Relaxed structures from a DFT study of the reaction O-H* + SiMe3(NMe2) → O-SiMe3* + HNMe2 (first ligand exchange) on hydroxylated bixbyite Y2O3(111), with 3.1 bridging OH per nm²

They can include metastable forms and reference structures, such as a clean host or a free molecule. Learned potentials proposed many of the starting structures, and made any amorphous part.

A slab (C5H27NO78SiY48), relaxed in r2SCAN+rVV10 with the first 49 atoms held:
160
Lattice="14.9658 0 0 -7.4829 12.9608 0 0 0 27.5" pbc="T T F"
H -1.825 3.313 6.002
H 5.525 9.718 6.001
H -3.696 12.884 6
H 0.259 6.599 6.153
H -1.896 9.438 6.152
H 1.63 9.884 6.155
O -1.912 3.443 6.949
O 5.454 9.577 6.948
O -3.539 12.894 6.947
O 0.044 6.606 7.089
O -1.782 9.615 7.089
O 1.737 9.692 7.09
O 3.625 6.319 7.573
O -3.821 6.657 7.573
O 0.195 12.936 7.573
O 10.947 0.073 7.771
O 9.253 3.141 7.771
O 2.074 3.438 7.77
O 5.58 3.372 7.772
O 7.615 6.438 7.772
O 9.425 9.44 7.77
Y -1.958 5.545 8.085
Y 3.656 8.487 8.086
Y -1.699 11.879 8.085
Y 3.739 2.058 8.239
Y 7.326 2.067 8.162
Y 11.31 2.204 8.24
Y 9.509 5.306 8.162
Y 5.612 5.577 8.162
Y 7.398 8.688 8.24
Y 1.765 5.472 8.426
Y -0.001 8.637 8.361
Y -3.624 8.691 8.426
Y 1.857 11.748 8.427
Y 0.221 2.395 8.503
Y -5.519 11.567 8.505
Y 5.295 11.95 8.504
O 1.839 0.818 8.775
O 13.335 1.179 8.775
O 7.274 10.954 8.776
O 5.481 0.798 9.087
O 11.531 4.343 9.086
O -0.263 4.528 9.118
O 5.435 7.81 9.087
O 3.69 10.464 9.118
O -3.429 10.92 9.118
O -1.657 7.545 9.301
O 1.773 7.75 9.302
O -0.12 10.617 9.302
O 7.572 2.312 10.31
O 5.702 5.242 10.309
O 9.173 5.396 10.309
O 11.025 1.927 10.478
O 3.641 2.444 10.48
O 7.781 8.579 10.478
O 2.046 5.157 10.644
O -4.038 8.606 10.644
O 1.989 12.149 10.643
O 0.229 2.148 10.733
O -5.736 11.684 10.733
O 5.504 12.081 10.733
Y 2.1 0.945 11.115
Y 13.094 1.344 11.111
Y 7.253 10.663 11.11
Y 5.616 1.341 11.19
Y 10.992 4.188 11.189
Y 5.839 7.421 11.189
Y 0.005 4.321 11.323
Y -3.743 10.792 11.324
Y 3.733 10.799 11.321
Y 7.483 4.315 11.361
Y 9.131 1.213 11.492
Y 3.972 4.441 11.49
Y 1.877 7.293 11.536
Y 9.346 7.294 11.488
Y -2.103 7.684 11.536
Y 0.225 10.935 11.535
O -0.224 6.486 11.911
O 1.971 9.517 11.908
O -1.753 9.907 11.91
O 4.026 0.021 12.01
O 12.931 3.474 12.006
O 5.49 9.46 12.006
O 7.186 0.06 12.19
O 11.317 6.189 12.19
O 3.945 6.705 12.193
O 5.786 3.229 12.395
O 9.275 3.39 12.396
O 7.389 6.33 12.394
O 13.185 0.873 13.342
O 7.63 10.972 13.343
O 1.644 1.104 13.354
O 0.274 4.12 13.53
O -4.049 10.658 13.531
O 3.762 11.127 13.523
O 9.536 0.825 13.591
O 3.436 4.287 13.59
O 9.477 7.836 13.589
O 1.642 7.464 13.856
O -1.837 7.804 13.858
O 0.195 10.643 13.855
Y -0.205 6.238 14.148
Y 2.177 9.659 14.148
Y -1.974 10.016 14.146
Y -1.759 3.153 14.213
Y 5.627 9.867 14.21
Y -3.87 12.902 14.218
Y 7.47 12.947 14.294
Y 3.654 6.432 14.426
Y -3.738 6.575 14.425
Y 0.086 12.904 14.423
Y 9.361 3.043 14.547
Y 5.451 3.329 14.547
Y 7.645 6.568 14.543
Y 11.333 0.133 14.576
Y 1.951 3.077 14.572
Y 9.178 9.725 14.571
O 7.35 2.19 14.929
O -2.064 5.194 14.876
O 9.393 5.26 14.927
O 5.709 5.498 14.932
O 4.014 8.576 14.899
O -1.949 12.146 14.877
O 3.812 1.967 15.099
O 11.361 2.305 15.104
O 7.278 8.668 15.107
O 5.748 11.894 15.51
O -0.053 2.032 15.563
O -5.697 11.978 15.567
O 1.879 5.218 15.698
O -3.912 8.717 15.704
O 2.024 11.965 15.7
H -0.279 2.046 16.497
H 5.806 11.637 16.463
H -5.575 12.174 16.5
H 1.794 5.349 16.646
H 1.942 11.838 16.648
H -3.75 8.732 16.651
H 4.519 9.541 17.285
H 12.19 1.029 17.429
H 6.923 9.395 17.4
H 0.275 0.306 17.781
H 3.681 10.899 18.041
C 4.534 10.226 18.141
C 6.932 10.093 18.245
H 7.86 10.665 18.196
N 5.78 10.992 18.162
H 10.981 0.217 18.429
C 11.977 0.666 18.44
C 0.01 0.29 18.843
H 11.912 1.551 19.079
H 4.398 9.63 19.056
Si 5.809 12.475 19.093
H 0.006 1.322 19.202
H 6.937 9.509 19.178
H -6.68 12.726 19.379
C 5.52 12.152 20.913
H 4.529 11.729 21.09
H 6.256 11.451 21.314
H 13.074 0.113 21.497

A slab (C5H27NO78SiY48), relaxed in r2SCAN+rVV10 with the first 49 atoms held:
160
Lattice="14.9658 0 0 -7.4829 12.9608 0 0 0 27.5" pbc="T T F"
H -1.825 3.313 6.002
H 5.525 9.718 6.001
H -3.696 12.884 6
H 0.259 6.599 6.153
H -1.896 9.438 6.152
H 1.63 9.884 6.155
O -1.912 3.443 6.949
O 5.454 9.577 6.948
O -3.539 12.894 6.947
O 0.044 6.606 7.089
O -1.782 9.615 7.089
O 1.737 9.692 7.09
O 3.625 6.319 7.573
O -3.821 6.657 7.573
O 0.195 12.936 7.573
O 10.947 0.073 7.771
O 9.253 3.141 7.771
O 2.074 3.438 7.77
O 5.58 3.372 7.772
O 7.615 6.438 7.772
O 9.425 9.44 7.77
Y -1.958 5.545 8.085
Y 3.656 8.487 8.086
Y -1.699 11.879 8.085
Y 3.739 2.058 8.239
Y 7.326 2.067 8.162
Y 11.31 2.204 8.24
Y 9.509 5.306 8.162
Y 5.612 5.577 8.162
Y 7.398 8.688 8.24
Y 1.765 5.472 8.426
Y -0.001 8.637 8.361
Y -3.624 8.691 8.426
Y 1.857 11.748 8.427
Y 0.221 2.395 8.503
Y -5.519 11.567 8.505
Y 5.295 11.95 8.504
O 1.839 0.818 8.775
O 13.335 1.179 8.775
O 7.274 10.954 8.776
O 5.481 0.798 9.087
O 11.531 4.343 9.086
O -0.263 4.528 9.118
O 5.435 7.81 9.087
O 3.69 10.464 9.118
O -3.429 10.92 9.118
O -1.657 7.545 9.301
O 1.773 7.75 9.302
O -0.12 10.617 9.302
O 7.574 2.31 10.31
O 5.706 5.241 10.307
O 9.173 5.394 10.308
O 11.025 1.926 10.48
O 3.642 2.443 10.476
O 7.78 8.581 10.478
O 2.047 5.154 10.642
O -4.04 8.606 10.641
O 1.99 12.147 10.647
O 0.228 2.148 10.734
O -5.738 11.686 10.733
O 5.505 12.081 10.736
Y 2.101 0.946 11.111
Y 13.094 1.343 11.114
Y 7.253 10.663 11.116
Y 5.617 1.34 11.189
Y 10.991 4.187 11.189
Y 5.839 7.42 11.189
Y 0.006 4.323 11.326
Y -3.743 10.793 11.319
Y 3.734 10.799 11.326
Y 7.483 4.315 11.36
Y 9.129 1.212 11.493
Y 3.975 4.44 11.485
Y 1.879 7.29 11.535
Y 9.344 7.295 11.484
Y -2.101 7.683 11.531
Y 0.221 10.931 11.541
O -0.219 6.486 11.905
O 1.973 9.518 11.913
O -1.758 9.908 11.909
O 4.025 0.026 12.007
O 12.93 3.473 12.014
O 5.492 9.457 12.014
O 7.184 0.057 12.195
O 11.314 6.188 12.186
O 3.949 6.7 12.187
O 5.788 3.227 12.393
O 9.274 3.391 12.398
O 7.389 6.329 12.392
O 13.181 0.867 13.354
O 1.642 1.106 13.35
O 7.62 10.979 13.354
O 0.272 4.127 13.539
O -4.061 10.672 13.517
O 3.773 11.13 13.536
O 9.531 0.825 13.593
O 3.438 4.282 13.581
O 9.47 7.834 13.584
O 1.651 7.454 13.849
O -1.837 7.796 13.825
O 0.19 10.637 13.864
Y 2.175 9.651 14.149
Y -1.761 3.162 14.22
Y -0.201 6.248 14.154
Y 5.629 9.852 14.221
Y -2 10.007 14.15
Y -3.871 12.904 14.212
Y 7.482 12.956 14.287
Y 3.659 6.426 14.423
Y -3.739 6.59 14.412
Y 0.079 12.896 14.43
Y 9.353 3.051 14.549
Y 5.451 3.327 14.544
Y 7.645 6.573 14.543
Y 11.317 0.145 14.575
Y 1.955 3.083 14.574
Y 9.194 9.722 14.582
O 7.347 2.187 14.932
O -2.063 5.202 14.899
O 9.393 5.268 14.941
O 5.713 5.494 14.927
O 4.013 8.569 14.885
O -1.958 12.139 14.886
O 3.812 1.966 15.099
O 11.353 2.315 15.104
O 7.29 8.673 15.108
O -0.049 2.033 15.565
O -3.851 8.764 15.632
O 5.744 11.9 15.567
O -5.698 11.984 15.565
O 1.926 5.196 15.712
O 2.022 11.98 15.712
H -0.942 7.917 16.031
H -0.281 2.037 16.497
H 5.856 11.691 16.498
H -5.563 12.178 16.497
H -3.582 8.662 16.563
H 1.834 5.346 16.656
H 1.963 11.847 16.661
H 0.622 8.037 16.893
C -0.408 7.675 16.96
H -0.381 6.586 17.068
H -2.629 6.146 17.286
H -1.774 10.714 17.295
H 10.642 6.507 17.627
C -3.305 6.583 18.026
H -0.195 10.658 18.073
C -1.239 10.347 18.177
N -2.977 7.981 18.289
Si -1.313 8.492 18.382
H 10.018 8.551 18.736
H -3.267 5.961 18.933
H -1.639 10.878 19.044
C -3.947 8.599 19.18
H -3.704 9.651 19.34
C -0.496 8.012 19.996
H 0.543 8.35 20.028
H -0.497 6.928 20.137
H -3.996 8.104 20.161
H -1.012 8.457 20.85

A slab (C5H27NO78SiY48), relaxed in r2SCAN+rVV10 with the first 49 atoms held:
160
Lattice="14.9658 0 0 -7.4829 12.9608 0 0 0 27.5" pbc="T T F"
H -1.825 3.313 6.002
H 5.525 9.718 6.001
H -3.696 12.884 6
H 0.259 6.599 6.153
H -1.896 9.438 6.152
H 1.63 9.884 6.155
O -1.912 3.443 6.949
O 5.454 9.577 6.948
O -3.539 12.894 6.947
O 0.044 6.606 7.089
O -1.782 9.615 7.089
O 1.737 9.692 7.09
O 3.625 6.319 7.573
O -3.821 6.657 7.573
O 0.195 12.936 7.573
O 10.947 0.073 7.771
O 9.253 3.141 7.771
O 2.074 3.438 7.77
O 5.58 3.372 7.772
O 7.615 6.438 7.772
O 9.425 9.44 7.77
Y -1.958 5.545 8.085
Y 3.656 8.487 8.086
Y -1.699 11.879 8.085
Y 3.739 2.058 8.239
Y 7.326 2.067 8.162
Y 11.31 2.204 8.24
Y 9.509 5.306 8.162
Y 5.612 5.577 8.162
Y 7.398 8.688 8.24
Y 1.765 5.472 8.426
Y -0.001 8.637 8.361
Y -3.624 8.691 8.426
Y 1.857 11.748 8.427
Y 0.221 2.395 8.503
Y -5.519 11.567 8.505
Y 5.295 11.95 8.504
O 1.839 0.818 8.775
O 13.335 1.179 8.775
O 7.274 10.954 8.776
O 5.481 0.798 9.087
O 11.531 4.343 9.086
O -0.263 4.528 9.118
O 5.435 7.81 9.087
O 3.69 10.464 9.118
O -3.429 10.92 9.118
O -1.657 7.545 9.301
O 1.773 7.75 9.302
O -0.12 10.617 9.302
O 7.574 2.31 10.31
O 5.705 5.241 10.307
O 9.173 5.394 10.308
O 11.025 1.926 10.48
O 3.642 2.443 10.477
O 7.78 8.581 10.478
O 2.047 5.154 10.643
O -4.039 8.606 10.641
O 1.99 12.147 10.647
O 0.228 2.148 10.734
O -5.738 11.686 10.733
O 5.505 12.081 10.736
Y 2.101 0.946 11.111
Y 13.093 1.343 11.114
Y 7.253 10.663 11.115
Y 5.617 1.341 11.189
Y 10.991 4.187 11.188
Y 5.839 7.42 11.189
Y 0.006 4.323 11.326
Y -3.743 10.793 11.319
Y 3.734 10.799 11.326
Y 7.483 4.316 11.36
Y 9.129 1.212 11.492
Y 3.974 4.44 11.485
Y 1.878 7.29 11.535
Y 9.343 7.295 11.484
Y -2.101 7.683 11.531
Y 0.221 10.931 11.541
O -0.219 6.485 11.906
O 1.973 9.519 11.913
O -1.758 9.908 11.909
O 4.025 0.026 12.007
O 12.93 3.473 12.013
O 5.491 9.457 12.013
O 7.184 0.057 12.195
O 11.314 6.187 12.186
O 3.948 6.7 12.187
O 5.787 3.227 12.393
O 9.273 3.391 12.398
O 7.388 6.329 12.392
O 13.18 0.868 13.354
O 1.641 1.107 13.35
O 7.62 10.979 13.354
O 0.271 4.126 13.539
O -4.061 10.672 13.518
O 3.773 11.13 13.535
O 9.53 0.825 13.593
O 3.437 4.282 13.582
O 9.47 7.834 13.583
O 1.65 7.456 13.85
O -1.837 7.795 13.827
O 0.19 10.637 13.863
Y 2.175 9.652 14.149
Y -1.762 3.163 14.22
Y -0.201 6.248 14.154
Y 5.629 9.852 14.221
Y -2 10.007 14.151
Y -3.871 12.904 14.213
Y 7.482 12.957 14.287
Y 3.659 6.428 14.423
Y -3.74 6.59 14.412
Y 0.078 12.896 14.43
Y 9.352 3.051 14.548
Y 5.451 3.327 14.544
Y 7.644 6.573 14.543
Y 11.317 0.144 14.574
Y 1.954 3.083 14.573
Y 9.193 9.722 14.582
O 7.346 2.187 14.932
O -2.063 5.203 14.898
O 9.393 5.267 14.941
O 5.712 5.495 14.928
O 4.012 8.569 14.885
O -1.958 12.138 14.887
O 3.811 1.967 15.099
O 11.352 2.314 15.103
O 7.289 8.673 15.108
O -0.05 2.034 15.565
O -3.853 8.764 15.633
O 5.744 11.9 15.566
O -5.699 11.986 15.564
O 1.92 5.198 15.711
O 2.022 11.977 15.71
H -0.959 7.917 16.053
H -0.283 2.037 16.497
H 5.855 11.691 16.497
H -5.565 12.18 16.496
H -3.595 8.658 16.567
H 1.833 5.346 16.656
H 1.961 11.844 16.659
H 0.599 8.101 16.914
C -0.418 7.702 16.984
H -0.349 6.616 17.101
H -2.607 6.148 17.261
H -1.798 10.716 17.301
H 10.652 6.471 17.584
C -3.302 6.559 17.998
C -1.304 10.354 18.208
H -0.262 10.688 18.163
N -3.004 7.957 18.29
Si -1.35 8.498 18.401
H 9.977 8.476 18.738
H -3.265 5.923 18.895
H -1.762 10.871 19.055
C -3.991 8.537 19.188
H -3.771 9.59 19.37
C -0.545 8.021 20.022
H 0.489 8.372 20.07
H -0.533 6.937 20.156
H -4.034 8.021 20.158
H -1.078 8.454 20.872

A slab (C5H27NO78SiY48), relaxed in r2SCAN+rVV10 with the first 49 atoms held:
160
Lattice="14.9658 0 0 -7.4829 12.9608 0 0 0 27.5" pbc="T T F"
H -1.825 3.313 6.002
H 5.525 9.718 6.001
H -3.696 12.884 6
H 0.259 6.599 6.153
H -1.896 9.438 6.152
H 1.63 9.884 6.155
O -1.912 3.443 6.949
O 5.454 9.578 6.948
O -3.539 12.894 6.947
O 0.044 6.606 7.089
O -1.782 9.615 7.089
O 1.737 9.692 7.09
O 3.625 6.319 7.573
O -3.821 6.657 7.573
O 0.195 12.936 7.573
O 10.947 0.073 7.771
O 9.253 3.142 7.771
O 2.074 3.438 7.77
O 5.58 3.372 7.772
O 7.615 6.438 7.772
O 9.425 9.44 7.77
Y -1.958 5.546 8.085
Y 3.656 8.487 8.086
Y -1.699 11.879 8.085
Y 3.739 2.058 8.239
Y 7.326 2.067 8.162
Y 11.31 2.204 8.24
Y 9.509 5.306 8.162
Y 5.612 5.577 8.162
Y 7.398 8.688 8.24
Y 1.765 5.472 8.426
Y -0.001 8.637 8.362
Y -3.624 8.691 8.426
Y 1.857 11.748 8.427
Y 0.221 2.395 8.503
Y -5.519 11.567 8.505
Y 5.295 11.95 8.504
O 1.839 0.818 8.775
O 13.334 1.179 8.775
O 7.274 10.954 8.776
O 5.481 0.798 9.087
O 11.531 4.343 9.086
O -0.264 4.528 9.118
O 5.435 7.81 9.087
O 3.69 10.464 9.118
O -3.429 10.92 9.118
O -1.657 7.545 9.301
O 1.773 7.75 9.302
O -0.12 10.617 9.302
O 7.572 2.312 10.309
O 5.702 5.242 10.309
O 9.173 5.396 10.309
O 11.025 1.927 10.478
O 3.641 2.444 10.48
O 7.781 8.579 10.478
O 2.046 5.157 10.643
O -4.038 8.606 10.644
O 1.989 12.149 10.643
O 0.23 2.148 10.733
O -5.736 11.684 10.733
O 5.504 12.081 10.733
Y 2.1 0.945 11.115
Y 13.094 1.344 11.11
Y 7.253 10.663 11.11
Y 5.616 1.341 11.19
Y 10.992 4.188 11.188
Y 5.839 7.421 11.189
Y 0.005 4.32 11.323
Y -3.743 10.791 11.324
Y 3.732 10.799 11.32
Y 7.483 4.315 11.36
Y 9.131 1.214 11.492
Y 3.972 4.441 11.49
Y 1.876 7.292 11.536
Y 9.345 7.294 11.488
Y -2.104 7.684 11.537
Y 0.225 10.935 11.535
O -0.224 6.486 11.912
O 1.971 9.517 11.907
O -1.753 9.907 11.91
O 4.026 0.021 12.01
O 12.931 3.474 12.007
O 5.49 9.46 12.006
O 7.186 0.06 12.191
O 11.317 6.189 12.19
O 3.945 6.704 12.192
O 5.786 3.229 12.395
O 9.274 3.39 12.396
O 7.389 6.33 12.393
O 13.185 0.872 13.342
O 7.63 10.971 13.344
O 1.643 1.105 13.354
O 0.274 4.12 13.53
O -4.048 10.657 13.532
O 3.761 11.127 13.522
O 9.537 0.825 13.591
O 3.435 4.286 13.589
O 9.475 7.836 13.588
O 1.641 7.464 13.856
O -1.837 7.805 13.859
O 0.196 10.644 13.855
Y -0.205 6.238 14.148
Y 2.177 9.659 14.147
Y -1.973 10.016 14.146
Y -1.759 3.153 14.214
Y 5.626 9.867 14.21
Y -3.87 12.902 14.217
Y 7.47 12.947 14.293
Y 3.654 6.432 14.425
Y -3.739 6.574 14.426
Y 0.086 12.905 14.423
Y 9.36 3.043 14.547
Y 5.451 3.329 14.546
Y 7.644 6.568 14.543
Y 11.333 0.132 14.575
Y 1.951 3.077 14.572
Y 9.177 9.724 14.571
O 7.35 2.19 14.929
O -2.065 5.194 14.876
O 9.392 5.26 14.928
O 5.709 5.498 14.932
O 4.014 8.575 14.897
O -1.949 12.146 14.877
O 3.814 1.967 15.097
O 11.361 2.305 15.105
O 7.278 8.669 15.108
O 5.748 11.894 15.51
O -0.053 2.031 15.564
O -5.697 11.977 15.567
O 1.88 5.218 15.698
O -3.918 8.711 15.707
O 2.024 11.965 15.701
H -0.28 2.044 16.497
H 5.806 11.634 16.462
H -5.573 12.176 16.499
H 1.791 5.348 16.646
H -3.757 8.725 16.654
H 1.945 11.84 16.65
H 4.542 9.515 17.268
H 12.162 1.005 17.432
H 6.945 9.397 17.393
H 0.249 0.312 17.788
H 3.684 10.856 18.031
C 4.547 10.194 18.129
C 6.946 10.095 18.239
H 7.867 10.68 18.187
N 5.782 10.977 18.158
H 10.956 0.177 18.423
C 11.947 0.636 18.44
C -0.018 0.292 18.849
H 4.417 9.59 19.039
H 11.871 1.518 19.082
Si 5.79 12.457 19.094
H -0.036 1.325 19.208
H 6.963 9.512 19.172
H -6.702 12.739 19.387
C 5.498 12.125 20.913
H 4.509 11.693 21.083
H 6.237 11.428 21.314
H 13.041 0.084 21.499

A slab (C3H20O78SiY48), relaxed in r2SCAN+rVV10 with the first 49 atoms held:
150
Lattice="14.9658 0 0 -7.4829 12.9608 0 0 0 27.5" pbc="T T F"
H -1.825 3.313 6.002
H 5.525 9.718 6.001
H -3.696 12.884 6
H 0.259 6.599 6.153
H -1.896 9.438 6.152
H 1.63 9.884 6.155
O -1.912 3.443 6.949
O 5.454 9.577 6.948
O -3.539 12.894 6.947
O 0.044 6.606 7.089
O -1.782 9.615 7.089
O 1.737 9.692 7.09
O 3.625 6.319 7.573
O -3.821 6.657 7.573
O 0.195 12.936 7.573
O 10.947 0.073 7.771
O 9.253 3.141 7.771
O 2.074 3.438 7.77
O 5.58 3.372 7.772
O 7.615 6.438 7.772
O 9.425 9.44 7.77
Y -1.958 5.545 8.085
Y 3.656 8.487 8.086
Y -1.699 11.879 8.085
Y 3.739 2.058 8.239
Y 7.326 2.067 8.162
Y 11.31 2.204 8.24
Y 9.509 5.306 8.162
Y 5.612 5.577 8.162
Y 7.398 8.688 8.24
Y 1.765 5.472 8.426
Y -0.001 8.637 8.361
Y -3.624 8.691 8.426
Y 1.857 11.748 8.427
Y 0.221 2.395 8.503
Y -5.519 11.567 8.505
Y 5.295 11.95 8.504
O 1.839 0.818 8.775
O 13.335 1.179 8.775
O 7.274 10.954 8.776
O 5.481 0.798 9.087
O 11.531 4.343 9.086
O -0.263 4.528 9.118
O 5.435 7.81 9.087
O 3.69 10.464 9.118
O -3.429 10.92 9.118
O -1.657 7.545 9.301
O 1.773 7.75 9.302
O -0.12 10.617 9.302
O 7.571 2.314 10.308
O 5.699 5.241 10.308
O 9.171 5.393 10.307
O 11.026 1.927 10.477
O 3.639 2.443 10.478
O 7.779 8.58 10.476
O 2.042 5.158 10.645
O -4.039 8.607 10.645
O 1.994 12.151 10.642
O 0.229 2.148 10.734
O -5.734 11.682 10.735
O 5.507 12.081 10.734
Y 2.101 0.944 11.112
Y 13.094 1.342 11.112
Y 7.253 10.662 11.112
Y 5.615 1.342 11.189
Y 10.991 4.187 11.188
Y 5.835 7.42 11.189
Y 0.003 4.322 11.324
Y -3.74 10.79 11.327
Y 3.737 10.8 11.324
Y 7.48 4.316 11.36
Y 9.131 1.216 11.487
Y 3.969 4.442 11.488
Y 1.873 7.295 11.538
Y 9.341 7.293 11.481
Y -2.106 7.686 11.537
Y 0.231 10.939 11.53
O -0.229 6.487 11.915
O 1.978 9.52 11.91
O -1.744 9.905 11.904
O 4.025 0.021 12.011
O 12.93 3.469 12.009
O 5.492 9.459 12.009
O 7.188 0.064 12.186
O 11.314 6.187 12.186
O 3.939 6.704 12.19
O 5.782 3.229 12.393
O 9.273 3.392 12.393
O 7.383 6.329 12.391
O 7.625 10.977 13.349
O 13.185 0.863 13.351
O 1.643 1.104 13.351
O 0.271 4.122 13.531
O -4.034 10.654 13.54
O 3.777 11.134 13.531
O 9.537 0.829 13.585
O 3.432 4.286 13.587
O 9.467 7.83 13.578
O 0.204 10.658 13.841
O 1.633 7.468 13.858
O -1.851 7.807 13.866
Y -1.943 10.024 14.14
Y -1.76 3.154 14.216
Y -0.21 6.239 14.151
Y 2.181 9.663 14.151
Y 5.628 9.853 14.217
Y -3.867 12.901 14.219
Y 7.484 12.954 14.289
Y 3.648 6.431 14.425
Y -3.753 6.569 14.413
Y 0.09 12.913 14.421
Y 9.356 3.052 14.544
Y 5.447 3.329 14.545
Y 7.636 6.571 14.543
Y 11.32 0.144 14.575
Y 1.95 3.081 14.573
Y 9.182 9.716 14.569
O 7.348 2.194 14.923
O -2.07 5.194 14.873
O 9.385 5.262 14.925
O 5.702 5.498 14.926
O 4.013 8.571 14.873
O -1.943 12.157 14.876
O 3.809 1.967 15.097
O 11.354 2.312 15.097
O 7.283 8.671 15.097
O -0.049 2.03 15.562
O 5.748 11.898 15.563
O -5.696 11.975 15.561
O 1.873 5.215 15.696
O -3.972 8.685 15.742
O 2.024 11.974 15.695
H -0.279 2.041 16.495
H -0.917 8.777 16.495
H 5.856 11.689 16.495
H -5.589 12.144 16.5
H 1.794 5.337 16.646
H 1.949 11.829 16.642
H -1.525 10.436 16.8
C -1.557 9.392 17.143
Si -3.321 8.715 17.232
H -2.669 6.306 17.291
C -3.256 6.979 17.928
H 10.705 6.552 18.007
H -4.187 10.888 18.036
H -1.086 9.386 18.13
H -5.356 9.594 18.357
C -4.292 9.849 18.362
H -2.811 6.955 18.926
H -3.946 9.797 19.397

A slab (C3H20O78SiY48), relaxed in r2SCAN+rVV10 with the first 49 atoms held:
150
Lattice="14.9658 0 0 -7.4829 12.9608 0 0 0 27.5" pbc="T T F"
H -1.825 3.313 6.002
H 5.525 9.718 6.001
H -3.696 12.884 6
H 0.259 6.599 6.153
H -1.896 9.438 6.152
H 1.63 9.884 6.155
O -1.912 3.443 6.949
O 5.454 9.577 6.948
O -3.539 12.894 6.947
O 0.044 6.606 7.089
O -1.782 9.615 7.089
O 1.737 9.692 7.09
O 3.625 6.319 7.573
O -3.821 6.657 7.573
O 0.195 12.936 7.573
O 10.947 0.073 7.771
O 9.253 3.141 7.771
O 2.074 3.438 7.77
O 5.58 3.372 7.772
O 7.615 6.438 7.772
O 9.425 9.44 7.77
Y -1.958 5.545 8.085
Y 3.656 8.487 8.086
Y -1.699 11.879 8.085
Y 3.739 2.058 8.239
Y 7.326 2.067 8.162
Y 11.31 2.204 8.24
Y 9.509 5.306 8.162
Y 5.612 5.577 8.162
Y 7.398 8.688 8.24
Y 1.765 5.472 8.426
Y -0.001 8.637 8.361
Y -3.624 8.691 8.426
Y 1.857 11.748 8.427
Y 0.221 2.395 8.503
Y -5.519 11.567 8.505
Y 5.295 11.95 8.504
O 1.839 0.818 8.775
O 13.335 1.179 8.775
O 7.274 10.954 8.776
O 5.481 0.798 9.087
O 11.531 4.343 9.086
O -0.263 4.528 9.118
O 5.435 7.81 9.087
O 3.69 10.464 9.118
O -3.429 10.92 9.118
O -1.657 7.545 9.301
O 1.773 7.75 9.302
O -0.12 10.617 9.302
O 7.571 2.314 10.308
O 5.699 5.241 10.308
O 9.171 5.392 10.307
O 11.026 1.927 10.477
O 3.639 2.443 10.478
O 7.778 8.58 10.476
O 2.041 5.158 10.645
O -4.039 8.607 10.644
O 1.994 12.151 10.643
O 0.229 2.148 10.734
O -5.734 11.682 10.735
O 5.507 12.081 10.734
Y 2.101 0.944 11.112
Y 13.094 1.342 11.112
Y 7.253 10.662 11.112
Y 5.616 1.342 11.189
Y 10.991 4.187 11.188
Y 5.834 7.42 11.189
Y 0.003 4.321 11.324
Y -3.74 10.79 11.327
Y 3.738 10.8 11.324
Y 7.48 4.316 11.36
Y 9.131 1.217 11.488
Y 3.969 4.442 11.488
Y 1.872 7.295 11.538
Y 9.34 7.293 11.48
Y -2.107 7.686 11.537
Y 0.232 10.939 11.53
O -0.23 6.487 11.915
O 1.978 9.52 11.91
O -1.744 9.906 11.904
O 4.025 0.02 12.011
O 12.93 3.47 12.009
O 5.492 9.458 12.009
O 7.188 0.064 12.187
O 11.314 6.187 12.185
O 3.939 6.703 12.19
O 5.782 3.229 12.393
O 9.273 3.392 12.394
O 7.383 6.328 12.39
O 7.624 10.977 13.348
O 13.184 0.863 13.351
O 1.643 1.104 13.35
O 0.271 4.123 13.532
O -4.033 10.653 13.541
O 3.778 11.134 13.531
O 9.538 0.829 13.586
O 3.432 4.285 13.585
O 9.465 7.83 13.575
O 0.205 10.658 13.841
O 1.632 7.468 13.858
O -1.854 7.809 13.868
Y -1.941 10.025 14.139
Y -1.76 3.154 14.217
Y -0.212 6.24 14.151
Y 2.182 9.662 14.15
Y 5.628 9.853 14.217
Y -3.867 12.9 14.22
Y 7.484 12.954 14.287
Y 3.648 6.43 14.425
Y -3.756 6.57 14.413
Y 0.09 12.913 14.422
Y 9.356 3.052 14.546
Y 5.447 3.329 14.544
Y 7.635 6.571 14.542
Y 11.32 0.144 14.575
Y 1.95 3.081 14.573
Y 9.18 9.715 14.567
O 7.348 2.194 14.924
O -2.072 5.194 14.871
O 9.383 5.262 14.925
O 5.702 5.497 14.924
O 4.013 8.57 14.872
O -1.943 12.156 14.877
O 3.81 1.967 15.096
O 11.354 2.312 15.097
O 7.283 8.67 15.098
O -0.048 2.029 15.562
O 5.749 11.897 15.563
O -5.697 11.976 15.56
O 1.879 5.212 15.699
O -3.986 8.679 15.744
O 2.024 11.974 15.695
H -0.278 2.038 16.495
H -0.933 8.792 16.491
H 5.864 11.689 16.495
H -5.59 12.147 16.499
H 1.801 5.334 16.649
H 1.948 11.826 16.642
H -1.559 10.44 16.815
C -1.578 9.392 17.148
Si -3.336 8.701 17.234
H -2.685 6.291 17.268
C -3.271 6.959 17.913
H 10.689 6.534 17.985
H -4.26 10.855 18.032
H -1.103 9.38 18.133
H -5.365 9.523 18.412
C -4.313 9.818 18.377
H -2.827 6.922 18.911
H -3.93 9.795 19.4
